Relaxed structures: F-43m GaSb(110) on Pm-3m LaAlO3(110)

3 cells of GaSb(110) on 4 of LaAlO3(110), with [1-1-2] along [001]; the film is strained by +0.9% and +0.9% in the plane and −0.4% along its normal. The learned potential PET-MAD placed the film on the substrate, for up to three pairs of terminations. DFT then relaxed up to 6 Å on each side of the interface, with the rest of the substrate held and the rest of the film rigid, and the same atoms of each slab alone.

The strained slab of F-43m GaSb(110) alone (33 Ga and 33 Sb atoms), relaxed in r2SCAN+rVV10:
66
Lattice="7.5497 0 0 0 10.6769 0 0 0 35.84" pbc="T T F"
Sb 3.544 0.448 6.926
Sb 1.028 4.008 6.926
Sb 6.061 7.567 6.925
Ga 1.241 1.489 7.68
Ga 6.274 5.048 7.68
Ga 3.758 8.607 7.68
Ga 4.618 1.217 9.246
Ga 2.101 4.776 9.246
Ga 7.134 8.335 9.246
Sb 7.131 0.324 9.343
Sb 4.615 3.883 9.343
Sb 2.099 7.442 9.343
Sb 3.393 0.35 11.449
Sb 0.876 3.908 11.449
Sb 5.91 7.468 11.449
Ga 0.877 1.242 11.482
Ga 5.91 4.801 11.482
Ga 3.394 8.36 11.482
Sb 7.148 0.345 13.616
Ga 4.64 1.24 13.616
Sb 4.631 3.904 13.616
Ga 2.124 4.799 13.616
Sb 2.115 7.463 13.616
Ga 7.157 8.358 13.616
Sb 3.373 0.345 15.768
Ga 0.866 1.24 15.768
Sb 0.856 3.904 15.768
Ga 5.899 4.799 15.768
Sb 5.89 7.463 15.768
Ga 3.382 8.358 15.768
Sb 7.148 0.345 17.92
Ga 4.64 1.24 17.92
Sb 4.631 3.904 17.92
Ga 2.124 4.799 17.92
Sb 2.115 7.463 17.92
Ga 7.157 8.358 17.92
Sb 3.373 0.345 20.072
Ga 0.866 1.24 20.072
Sb 0.856 3.904 20.072
Ga 5.899 4.799 20.072
Sb 5.89 7.463 20.072
Ga 3.382 8.358 20.072
Sb 7.148 0.345 22.224
Ga 4.64 1.24 22.224
Sb 4.631 3.904 22.224
Ga 2.124 4.799 22.224
Sb 2.115 7.463 22.224
Ga 7.157 8.358 22.224
Sb 3.393 0.357 24.392
Ga 0.878 1.248 24.363
Sb 0.876 3.916 24.392
Ga 5.911 4.806 24.363
Sb 5.909 7.475 24.392
Ga 3.394 8.365 24.363
Sb 7.132 0.334 26.499
Sb 4.615 3.893 26.499
Sb 2.099 7.452 26.499
Ga 4.62 1.224 26.612
Ga 2.103 4.783 26.612
Ga 7.136 8.342 26.612
Ga 1.231 1.51 28.163
Ga 6.264 5.069 28.163
Ga 3.748 8.628 28.163
Sb 3.532 0.467 28.931
Sb 1.016 4.026 28.931
Sb 6.049 7.585 28.931
